Relaxed crystal structures

Li3TaO4 (P2/c), relaxed in r2SCAN:
{"group": "P2/c", "cell": {"a": 5.105, "b": 6.031, "c": 5.106, "beta": 108.64}, "sites": [["Li", "2e", 0, 0.0817, 0.25], ["Li", "2e", 0, 0.6317, 0.25], ["Li", "2f", 0.5, 0.8754, 0.25], ["Ta", "2f", 0.5, 0.3444, 0.25], ["O", "4g", 0.2569, 0.1367, 0.0189], ["O", "4g", 0.2759, 0.3921, 0.4997]]}

Na3VO4 (Pmn21), relaxed in r2SCAN:
{"group": "Pmn2_1", "cell": {"a": 7.034, "b": 6.078, "c": 5.5}, "sites": [["Na", "2a", 0, 0.1547, 0], ["Na", "4b", 0.2444, 0.3258, 0.4981], ["V", "2a", 0, 0.8236, 0.4861], ["O", "2a", 0, 0.0924, 0.5831], ["O", "2a", 0, 0.8197, 0.1761], ["O", "4b", 0.2018, 0.6905, 0.5852]]}

Ag3VO4 (C2/c), relaxed in r2SCAN:
{"group": "C2/c", "cell": {"a": 10.083, "b": 4.986, "c": 10.202, "beta": 115.64}, "sites": [["Ag", "4a", 0, 0, 0], ["Ag", "8f", 0.2378, 0.4528, 0.0945], ["V", "4e", 0, 0.5358, 0.25], ["O", "8f", 0.0931, 0.3329, 0.3979], ["O", "8f", 0.1207, 0.2653, 0.7127]]}

Li3VO4 (Pmn21), relaxed in r2SCAN:
{"group": "Pmn2_1", "cell": {"a": 6.286, "b": 5.413, "c": 4.923}, "sites": [["Li", "2a", 0, 0.1675, 0], ["Li", "4b", 0.2475, 0.3322, 0.4996], ["V", "2a", 0, 0.8303, 0.4907], ["O", "2a", 0, 0.1313, 0.5988], ["O", "2a", 0, 0.8274, 0.1436], ["O", "4b", 0.2247, 0.6802, 0.6005]]}

Ag3SbO4 (P4122), relaxed in r2SCAN:
{"group": "P4_122", "cell": {"a": 7.15, "c": 8.735}, "sites": [["Ag", "4a", 0, 0.1804, 0], ["Ag", "4a", 0, 0.7374, 0], ["Ag", "4b", 0.5, 0.7992, 0], ["Sb", "4b", 0.5, 0.2791, 0], ["O", "8d", 0.0866, 0.3047, 0.7337], ["O", "8d", 0.3042, 0.4842, 0.9799]]}
